Relaxed crystal structures

TaVO5 (Pnma), relaxed in r2SCAN+D4:
{"group": "Pnma", "cell": {"a": 11.878, "b": 5.543, "c": 6.961}, "sites": [["Ta", "4c", 0.0585, 0.25, 0.3425], ["V", "4c", 0.3454, 0.25, 0.5297], ["O", "4b", 0, 0, 0.5], ["O", "8d", 0.1236, 0.9999, 0.1577], ["O", "4c", 0.2043, 0.25, 0.4735], ["O", "4c", 0.9223, 0.25, 0.178]]}

GaVO4 (C2221), relaxed in r2SCAN+D4:
{"group": "C222_1", "cell": {"a": 7.412, "b": 7.417, "c": 7.126}, "sites": [["Ga", "4b", 0, 0.1771, 0.25], ["V", "4a", 0.3249, 0, 0], ["O", "8c", 0.1942, 0.0367, 0.1925], ["O", "8c", 0.4566, 0.1841, 0.9563]]}

CdV2O6 (C2/m), relaxed in r2SCAN+D4:
{"group": "C2/m", "cell": {"a": 9.365, "b": 3.533, "c": 6.942, "beta": 112.72}, "sites": [["Cd", "2a", 0, 0, 0], ["V", "4i", 0.8151, 0, 0.3613], ["O", "4i", 0.9724, 0, 0.3038], ["O", "4i", 0.6672, 0, 0.1283], ["O", "4i", 0.3057, 0, 0.4365]]}

CdV2O6 (Cmce), relaxed in r2SCAN+D4:
{"group": "Cmce", "cell": {"a": 3.569, "b": 9.983, "c": 13.973}, "sites": [["Cd", "4a", 0, 0, 0], ["V", "8f", 0, 0.7139, 0.1606], ["O", "8f", 0, 0.8706, 0.1294], ["O", "8f", 0, 0.6174, 0.0619], ["O", "8f", 0, 0.1859, 0.1972]]}

V2O5 (Cc), relaxed in r2SCAN+D4:
{"group": "Cc", "cell": {"a": 7.603, "b": 7.206, "c": 7.858, "beta": 121.97}, "sites": [["V", "4a", 0, 0.5199, 0.047], ["V", "4a", 0.0034, 0.1172, 0.2535], ["O", "4a", 0.0013, 0.589, 0.2379], ["O", "4a", -0.0138, 0.265, 0.0742], ["O", "4a", 0.0182, 0.2503, 0.4373], ["O", "4a", 0.2188, -0.02, 0.3474], ["O", "4a", 0.7826, -0.0124, 0.1456]]}

HgV2O6 (Cmce), relaxed in r2SCAN+D4:
{"group": "Cmce", "cell": {"a": 3.604, "b": 10.153, "c": 13.99}, "sites": [["Hg", "4a", 0, 0, 0], ["V", "8f", 0, 0.7322, 0.1613], ["O", "8f", 0, 0.8888, 0.129], ["O", "8f", 0, 0.6363, 0.0657], ["O", "8f", 0, 0.2066, 0.1976]]}

HgV2O6 (C2/m), relaxed in r2SCAN+D4:
{"group": "C2/m", "cell": {"a": 9.822, "b": 3.59, "c": 20.65, "beta": 94.23}, "sites": [["Hg", "2a", 0, 0, 0], ["Hg", "4i", 0.576, 0, 0.3462], ["V", "4i", 0.2932, 0, 0.1117], ["V", "4i", 0.8176, 0, 0.2326], ["V", "4i", 0.3359, 0, 0.4559], ["O", "4i", 0.1286, 0, 0.0921], ["O", "4i", 0.3765, 0, 0.0439], ["O", "4i", 0.8265, 0, 0.136], ["O", "4i", 0.6594, 0, 0.2565], ["O", "4i", 0.9276, 0, 0.2964], ["O", "4i", 0.3373, 0, 0.2074], ["O", "4i", 0.5048, 0, 0.438], ["O", "4i", 0.2513, 0, 0.3856], ["O", "4i", 0.8153, 0, 0.4808]]}

HgV2O6 (Pbca), relaxed in r2SCAN+D4:
{"group": "Pbca", "cell": {"a": 4.884, "b": 14.404, "c": 5.95}, "sites": [["Hg", "4a", 0, 0, 0], ["V", "8c", 0.0353, 0.1705, 0.4401], ["O", "8c", 0.0635, 0.5967, 0.8754], ["O", "8c", 0.164, 0.6089, 0.3229], ["O", "8c", 0.2253, 0.2475, 0.0986]]}

HgV2O6 (Pbcn), relaxed in r2SCAN+D4:
{"group": "Pbcn", "cell": {"a": 14.4, "b": 5.778, "c": 4.882}, "sites": [["Hg", "4c", 0, 0.2286, 0.25], ["V", "8d", 0.1689, 0.3107, 0.765], ["O", "8d", 0.1089, 0.4231, 0.4733], ["O", "8d", 0.0938, 0.1171, 0.8732], ["O", "8d", 0.2534, 0.1502, 0.5909]]}
